Relaxed surfaces of GdFeNi4 (Pmma)

Miller indices refer to the conventional cell with roughly a = 8.6 Å, b = 4.0 Å, c = 4.9 Å. A slab's termination, or an adsorbate's site, needn't be the most stable one. Unless it was free, the lattice is the bulk crystal's, which may come from another functional.

A (100) slab (4 Fe, 4 Gd and 16 Ni atoms, net moment 10.7 μB), relaxed in r2SCAN with the first 12 atoms held:
24
Lattice="3.9642 0 0 0 4.8405 0 0 0 31.1228" pbc="T T F"
Ni 1.982 1.19 11.992
Fe 0 0 12.677
Ni 0 2.42 12.677
Ni 1.982 3.65 13.362
Gd 1.982 1.28 14.828
Ni 0 3.721 14.828
Ni 1.982 3.65 16.294
Fe 0 0 16.979
Ni 0 2.42 16.979
Ni 1.982 1.19 17.665
Ni 0 1.119 19.131
Gd 1.982 3.56 19.131
Ni 1.982 3.554 7.858
Fe 0 0.056 8.324
Ni 0 2.508 8.505
Ni 1.982 1.216 8.877
Ni 0 1.081 10.509
Gd 1.982 3.576 10.534
Ni 1.982 1.187 20.62
Fe 0 0.004 21.264
Ni 0 2.402 21.327
Ni 1.982 3.653 21.984
Ni 0 3.794 23.329
Gd 1.982 1.268 23.372

A (001) slab (12 Fe, 12 Gd and 48 Ni atoms, net moment 31.9 μB), relaxed in r2SCAN:
72
Lattice="7.9284 0 0 0 8.6043 0 0 0 29.9016" pbc="T T F"
Ni 0 0.024 7.903
Ni 0 4.279 7.903
Gd 1.884 2.151 8.839
Gd 6.045 2.151 8.839
Ni 1.998 5.106 8.96
Ni 5.93 5.106 8.96
Ni 0 6.453 9.045
Ni 1.998 7.8 8.96
Ni 5.93 7.8 8.96
Ni 3.964 6.453 9.159
Fe 3.964 0.014 10.063
Fe 0 4.306 10.146
Fe 3.964 4.288 10.063
Fe 0 8.601 10.146
Ni 3.964 2.151 11.144
Ni 0 2.151 11.221
Ni 1.986 0.704 11.257
Ni 5.942 0.704 11.257
Ni 1.986 3.598 11.257
Ni 5.942 3.598 11.257
Gd 1.999 6.453 11.436
Gd 5.929 6.453 11.436
Ni 0 0.01 12.548
Ni 3.964 0.017 12.517
Ni 0 4.293 12.548
Ni 3.964 4.285 12.517
Gd 1.991 2.151 13.648
Gd 5.937 2.151 13.648
Ni 1.981 4.982 13.777
Ni 5.947 4.982 13.777
Ni 0 6.453 13.847
Ni 3.964 6.453 13.83
Ni 1.981 7.924 13.777
Ni 5.947 7.924 13.777
Fe 3.964 4.306 14.939
Fe 3.964 8.601 14.939
Fe 0 0.004 14.962
Fe 0 4.299 14.962
Ni 1.983 0.68 16.125
Ni 5.946 0.68 16.125
Ni 0 2.151 16.072
Ni 3.964 2.151 16.054
Ni 1.983 3.622 16.125
Ni 5.946 3.622 16.125
Gd 1.973 6.453 16.254
Gd 5.956 6.453 16.254
Ni 0 4.319 17.384
Ni 3.964 4.312 17.354
Ni 0 8.587 17.384
Ni 3.964 8.595 17.354
Gd 1.965 2.151 18.466
Gd 5.963 2.151 18.466
Ni 1.978 5.006 18.644
Ni 5.95 5.006 18.644
Ni 1.978 7.901 18.644
Ni 5.95 7.901 18.644
Ni 3.964 6.453 18.68
Ni 0 6.453 18.757
Fe 3.964 0.003 19.755
Fe 0 4.317 19.839
Fe 3.964 4.299 19.755
Fe 0 8.59 19.839
Ni 0 2.151 20.743
Ni 1.966 0.804 20.942
Ni 5.962 0.804 20.942
Ni 3.964 2.151 20.857
Ni 1.966 3.498 20.942
Ni 5.962 3.498 20.942
Gd 2.081 6.453 21.063
Gd 5.848 6.453 21.063
Ni 3.964 4.326 21.998
Ni 3.964 8.581 21.998

A (101) slab (6 Fe, 6 Gd and 24 Ni atoms, net moment 15.3 μB), relaxed in r2SCAN with the first 12 atoms held:
36
Lattice="3.9642 0 0 0 9.8725 0 0 0 26.7241" pbc="T T F"
Ni 1.982 3.566 11.944
Ni 1.982 8.483 11.909
Fe 0 4.747 12.645
Ni 0 7.17 12.566
Ni 0 9.683 12.645
Ni 0 2.323 12.724
Ni 1.982 5.927 13.346
Ni 1.982 1.011 13.381
Gd 1.982 8.367 14.693
Fe 0 0.997 14.754
Gd 1.982 3.5 14.815
Ni 0 5.933 14.754
Ni 1.982 6.049 7.919
Ni 1.982 1.077 7.98
Fe 0 2.37 8.346
Ni 0 4.868 8.459
Ni 0 7.245 8.549
Ni 0 9.822 8.579
Ni 1.982 3.586 8.854
Ni 1.982 8.532 8.875
Ni 0 3.552 10.48
Gd 1.982 6 10.512
Fe 0 8.497 10.515
Gd 1.982 1.154 10.597
Ni 1.982 0.982 16.146
Ni 1.982 5.931 16.192
Ni 0 9.562 16.791
Ni 0 2.158 16.911
Fe 0 7.115 16.851
Ni 0 4.71 16.96
Ni 1.982 8.305 17.524
Ni 1.982 3.404 17.689
Gd 1.982 0.801 18.823
Fe 0 3.413 18.904
Ni 0 8.247 18.871
Gd 1.982 5.953 18.975

A (311) slab (10 Fe, 10 Gd and 40 Ni atoms, net moment 25.5 μB), relaxed in r2SCAN with the first 14 atoms held:
60
Lattice="6.2566 0 0 1.2785 12.5972 0 0 0 25.8541" pbc="T T F"
Fe 3.745 3.637 11.88
Ni 4.384 9.936 11.88
Ni 3.41 1.498 12.942
Ni 5.617 2.517 12.927
Ni 1.568 3.536 12.912
Fe 6.257 8.816 12.927
Ni 2.177 9.853 12.895
Ni 3.378 12.007 12.888
Gd 6.522 11.997 12.897
Ni 2.879 5.624 12.966
Gd 5.991 5.634 12.957
Ni 4.08 7.778 12.959
Fe 1.233 1.397 13.974
Ni 1.872 7.696 13.974
Ni 1.94 1.907 8.013
Gd 3.978 3.841 8.706
Fe 3.77 0.721 8.756
Ni 5.965 1.729 8.772
Ni 0.928 3.862 8.803
Ni 2.169 6.113 8.811
Ni 4.382 7.035 8.836
Ni 6.722 8.003 8.785
Gd 4.657 10.005 8.823
Ni 2.827 12.278 8.774
Ni 1.646 10.075 8.913
Fe 6.24 5.868 9.716
Ni 6.882 12.129 9.735
Ni 4.682 12.049 10.747
Gd 1.498 1.634 10.825
Ni 4.597 1.64 10.794
Ni 5.884 3.74 10.829
Ni 1.881 4.756 10.811
Ni 4.097 5.739 10.814
Fe 2.518 11.059 10.842
Gd 2.244 7.858 10.905
Ni 5.401 7.873 10.862
Ni 6.554 10.02 10.865
Ni 3.11 0.305 15.029
Ni 5.352 1.286 15.001
Gd 3.498 3.406 15.004
Fe 3.733 6.56 15.018
Ni 5.944 7.63 15.026
Gd 4.005 9.765 14.961
Ni 7.14 9.775 14.967
Ni 0.381 3.372 15.094
Ni 1.564 5.569 15.087
Ni 2.178 11.894 15.076
Ni 5.614 5.492 16.13
Fe 6.292 11.761 16.14
Ni 4.129 1.173 17.028
Ni 3.398 5.282 17.038
Ni 4.48 7.549 17.005
Ni 5.852 9.604 17.024
Ni 4.084 11.611 17.039
Gd 1.006 1.159 17.111
Ni 5.252 3.301 17.108
Fe 1.19 4.353 17.067
Gd 1.515 7.571 17.083
Ni 1.93 10.51 17.053
Fe 3.791 9.528 18.082

A (010) slab (6 Fe, 6 Gd and 24 Ni atoms, net moment 16.3 μB), relaxed in r2SCAN with the first 12 atoms held:
36
Lattice="4.8405 0 0 0 8.6043 0 0 0 25.2905" pbc="T T F"
Fe 0 0 11.654
Ni 2.42 0 11.654
Ni 3.721 2.151 11.654
Fe 0 4.302 11.654
Ni 2.42 4.302 11.654
Ni 1.119 6.453 11.654
Ni 3.65 0.685 13.636
Gd 1.28 2.151 13.636
Ni 3.65 3.617 13.636
Ni 1.19 4.987 13.636
Gd 3.56 6.453 13.636
Ni 1.19 7.919 13.636
Fe 0 0 7.64
Fe 0 4.302 7.64
Ni 2.42 0 7.775
Ni 3.644 2.151 7.782
Ni 2.42 4.302 7.775
Ni 1.196 6.453 7.782
Ni 3.688 0.68 9.677
Gd 1.284 2.151 9.656
Ni 3.688 3.622 9.677
Ni 1.153 4.982 9.677
Gd 3.557 6.453 9.656
Ni 1.153 7.924 9.677
Fe 0 0 15.602
Ni 2.42 0 15.639
Ni 3.719 2.151 15.624
Fe 0 4.302 15.602
Ni 2.42 4.302 15.639
Ni 1.121 6.453 15.624
Ni 3.729 0.667 17.547
Gd 1.326 2.151 17.528
Ni 3.729 3.635 17.547
Ni 1.111 4.969 17.547
Gd 3.515 6.453 17.528
Ni 1.111 7.937 17.547

A (102) slab (10 Fe, 10 Gd and 40 Ni atoms, net moment 25.7 μB), relaxed in r2SCAN with the first 21 atoms held:
60
Lattice="3.9642 0 0 0 17.8765 0 0 0 26.8244" pbc="T T F"
Ni 1.982 14.708 11.351
Gd 1.982 4.345 11.7
Ni 0 13.278 11.68
Ni 1.982 11.886 12.145
Fe 0 6.763 12.35
Ni 0 15.701 12.35
Ni 1.982 1.64 12.555
Ni 0 0.248 13.02
Gd 1.982 9.18 13
Ni 1.982 16.694 13.348
Fe 0 2.621 13.515
Ni 0 11.56 13.515
Ni 1.982 6.426 13.681
Ni 0 4.995 14.009
Gd 1.982 13.939 14.03
Ni 1.982 3.603 14.475
Ni 0 7.418 14.68
Fe 0 16.356 14.68
Ni 1.982 11.233 14.884
Gd 1.982 0.897 15.329
Ni 0 9.841 15.35
Fe 0 5.289 7.782
Ni 0 14.431 7.867
Ni 1.982 0.191 8.112
Gd 1.982 7.869 8.472
Ni 0 16.837 8.498
Ni 1.982 15.531 8.599
Fe 0 1.348 8.789
Ni 1.982 5.065 8.979
Ni 0 10.28 8.953
Gd 1.982 12.639 9.306
Ni 0 3.692 9.447
Ni 1.982 2.321 9.675
Ni 0 6.152 9.953
Fe 0 15.02 10.041
Ni 1.982 9.934 10.241
Ni 0 8.53 10.667
Gd 1.982 17.498 10.706
Ni 1.982 7.11 11.013
Ni 0 1.973 11.165
Fe 0 10.932 11.183
Ni 1.982 8.438 15.712
Ni 0 3.232 15.893
Fe 0 12.196 15.85
Ni 1.982 16.017 15.972
Gd 1.982 5.602 16.317
Ni 0 14.602 16.358
Ni 1.982 13.191 16.808
Fe 0 8.075 17.002
Ni 0 17.034 17.055
Ni 1.982 2.868 17.459
Ni 0 1.487 17.566
Gd 1.982 10.49 17.659
Ni 1.982 0.253 17.879
Ni 0 12.852 18.072
Fe 0 3.89 18.246
Ni 1.982 7.561 18.248
Ni 0 6.258 18.489
Gd 1.982 15.333 18.454
Ni 1.982 5.074 18.938

A (301) slab (10 Fe, 10 Gd and 40 Ni atoms, net moment 26.2 μB), relaxed in r2SCAN with the first 16 atoms held:
60
Lattice="3.9642 0 0 0 16.8793 0 0 0 27.6711" pbc="T T F"
Ni 0 1.838 12.532
Fe 0 6.136 12.579
Ni 0 10.434 12.625
Ni 0 14.575 12.579
Ni 1.982 1.151 13.83
Gd 1.982 3.938 13.777
Ni 1.982 6.81 13.775
Ni 0 8.218 13.812
Gd 1.982 12.498 13.848
Ni 1.982 15.284 13.795
Fe 0 16.658 13.812
Ni 1.982 9.626 13.85
Ni 0 1.86 15.046
Ni 0 6.002 15
Fe 0 10.3 15.046
Ni 0 14.598 15.092
Ni 0 2.055 7.89
Ni 1.982 1.162 8.847
Fe 0 8.301 8.8
Gd 1.982 4.122 8.902
Gd 1.982 12.52 8.943
Ni 1.982 15.394 9.035
Ni 1.982 7.021 9.132
Ni 1.982 9.599 9.086
Ni 0 16.697 9.06
Ni 0 10.457 10.028
Ni 0 14.498 10.03
Fe 0 1.943 10.135
Ni 0 6.291 10.162
Ni 1.982 2.669 11.272
Ni 0 4.067 11.307
Ni 1.982 5.472 11.289
Ni 1.982 11.141 11.271
Fe 0 12.483 11.344
Ni 1.982 13.84 11.33
Gd 1.982 16.652 11.353
Gd 1.982 8.361 11.452
Gd 1.982 8.106 16.198
Ni 1.982 2.584 16.301
Fe 0 3.944 16.282
Ni 1.982 5.3 16.327
Ni 1.982 10.977 16.291
Ni 0 12.362 16.294
Ni 1.982 13.764 16.34
Gd 1.982 16.667 16.292
Ni 0 10.137 17.446
Ni 0 5.996 17.537
Fe 0 14.442 17.486
Ni 0 1.917 17.585
Ni 1.982 6.811 18.514
Gd 1.982 3.961 18.749
Ni 1.982 9.452 18.722
Gd 1.982 12.28 18.749
Ni 1.982 15.21 18.74
Ni 0 16.527 18.667
Ni 1.982 1.068 18.806
Fe 0 8.08 18.802
Ni 0 10.205 19.838
Ni 0 14.342 19.764
Fe 0 1.648 19.885

A (201) slab (8 Fe, 8 Gd and 32 Ni atoms, net moment 21.1 μB), relaxed in r2SCAN with the first 18 atoms held:
48
Lattice="3.9642 0 0 0 12.9521 0 0 0 27.7636" pbc="T T F"
Gd 1.982 11.326 11.942
Ni 0 4.971 12.048
Ni 1.982 1.194 12.487
Ni 0 2.569 12.792
Ni 0 9.045 12.792
Ni 1.982 3.944 13.097
Ni 0 0.168 13.535
Gd 1.982 6.764 13.642
Ni 1.982 9.509 14.121
Fe 0 4.378 14.4
Fe 0 10.854 14.4
Ni 1.982 12.199 14.678
Gd 1.982 1.992 15.157
Ni 0 8.589 15.264
Ni 1.982 4.812 15.702
Ni 0 6.187 16.008
Ni 0 12.663 16.008
Ni 1.982 7.562 16.313
Fe 0 3.615 7.928
Ni 1.982 2.28 7.985
Fe 0 10.187 8.071
Ni 1.982 4.806 8.453
Gd 1.982 7.683 8.757
Ni 0 1.411 8.917
Ni 1.982 10.557 9.235
Ni 0 5.473 9.548
Ni 1.982 0.286 9.641
Ni 0 11.916 9.656
Ni 0 9.48 10.277
Gd 1.982 3.131 10.499
Ni 1.982 5.92 10.867
Fe 0 0.752 11.177
Fe 0 7.236 11.183
Ni 1.982 8.574 11.419
Ni 0 3.82 16.764
Gd 1.982 10.391 16.819
Ni 1.982 0.191 17.353
Fe 0 1.534 17.591
Fe 0 8.023 17.597
Ni 1.982 2.898 17.881
Gd 1.982 5.638 18.425
Ni 0 12.241 18.505
Ni 1.982 8.55 19.007
Ni 0 9.9 19.062
Ni 0 3.178 19.181
Ni 1.982 11.175 19.335
Ni 0 7.507 19.793
Gd 1.982 1.001 19.895

A (211) slab (10 Fe, 10 Gd and 40 Ni atoms, net moment 26.1 μB), relaxed in r2SCAN with the first 21 atoms held:
60
Lattice="6.2566 0 0 -1.2332 10.5669 0 0 0 27.6297" pbc="T T F"
Ni 2.177 6.901 11.652
Ni 0.866 4.843 12.013
Gd 4.01 4.835 12.024
Ni 5.921 2.733 12.448
Fe 3.745 1.723 12.685
Fe 0 7.006 12.685
Ni 1.568 0.712 12.922
Gd 2.246 9.177 13.345
Ni -0.866 9.169 13.356
Ni 4.08 7.112 13.717
Ni 5.617 0.833 13.933
Ni 1.872 6.116 13.933
Ni -0.335 5.121 14.15
Gd 1.499 3.055 14.522
Ni 4.611 3.063 14.511
Ni 3.41 0.953 14.945
Fe 3.745 5.226 15.182
Fe 0 10.509 15.182
Ni 4.08 9.499 15.419
Gd -0.265 7.397 15.842
Ni 2.879 7.389 15.853
Fe 6.217 0.011 7.757
Fe 2.607 5.286 7.816
Ni 0.5 4.216 8.045
Gd 2.273 2.089 8.369
Ni 5.515 2.134 8.45
Ni 4.157 0.121 8.833
Ni 4.455 4.368 8.922
Ni 0.575 9.817 8.988
Ni 4.664 8.773 9.204
Gd 0.167 6.596 9.488
Ni 3.414 6.597 9.574
Ni 2.205 4.485 9.931
Fe 2.475 8.749 10.12
Fe 0.021 3.504 10.216
Ni 4.063 2.47 10.395
Ni 2.869 0.373 10.877
Gd 6.001 0.387 10.888
Ni 0.334 8.846 11.188
Ni 1.881 2.602 11.436
Ni 4.38 7.885 11.434
Ni 1.593 5.327 16.237
Ni 1.866 9.621 16.448
Ni 5.607 4.359 16.471
Ni 3.382 3.374 16.624
Ni 2.076 1.295 17.012
Gd 5.252 1.305 16.959
Ni -0.317 9.751 17.418
Fe 3.736 8.73 17.624
Fe 1.249 3.49 17.742
Ni 1.567 7.718 18.081
Gd 3.57 5.629 18.335
Ni 0.29 5.683 18.261
Ni 5.346 3.402 18.719
Ni 3.116 2.541 18.829
Ni -0.702 7.838 18.843
Ni 0.743 1.595 19.094
Ni 4.622 10.1 19.348
Gd 1.557 10.254 19.365
Ni 3.303 8.106 19.763

A (111) slab (8 Fe, 8 Gd and 32 Ni atoms, net moment 20.8 μB), relaxed in r2SCAN with the first 20 atoms held:
48
Lattice="6.2566 0 0 2.5117 9.1346 0 0 0 26.9117" pbc="T T F"
Ni 3.41 5.662 11.539
Ni 5.313 1.086 11.563
Ni 2.099 3.781 12.449
Ni 3.106 1.478 12.504
Gd 5.244 3.777 12.462
Fe 7.49 6.045 12.504
Gd 3.479 8.314 12.545
Ni 6.624 8.31 12.558
Ni 0.898 1.87 13.444
Ni 5.313 6.429 13.468
Fe 4.978 0.963 13.948
Ni 3.106 5.531 13.948
Ni 7.155 4.632 14.428
Ni 2.802 0.056 14.452
Ni 5.844 2.751 15.338
Ni 0.594 0.448 15.392
Gd 2.732 2.747 15.351
Fe 4.978 5.016 15.392
Ni 4.112 7.28 15.447
Gd 7.224 7.284 15.434
Ni 4.088 8.608 7.89
Fe 3.796 3.036 8.286
Ni 8.122 7.642 8.295
Ni 1.685 1.98 8.713
Ni 5.883 6.85 8.658
Gd 1.381 4.783 9.541
Ni 5.664 2.521 9.613
Ni 4.628 4.803 9.59
Fe 3.733 7.013 9.56
Ni 0.36 0.222 9.713
Gd 3.5 0.19 9.76
Ni 3.401 2.922 10.542
Ni 7.843 7.431 10.611
Ni 5.623 6.545 11.043
Fe 1.239 2.002 11.062
Ni 4.659 0.877 16.344
Ni 2.83 5.379 16.356
Fe 4.982 9.064 16.791
Ni 6.83 4.502 16.875
Ni 4.54 3.565 17.277
Ni 2.825 8.222 17.488
Gd 6.481 1.832 18.142
Ni 3.211 1.735 18.163
Gd 4.91 6.216 18.216
Ni 7.872 6.325 18.155
Ni 6.795 8.507 18.199
Fe 2.449 4.04 18.252
Ni 4.549 8.932 19.018
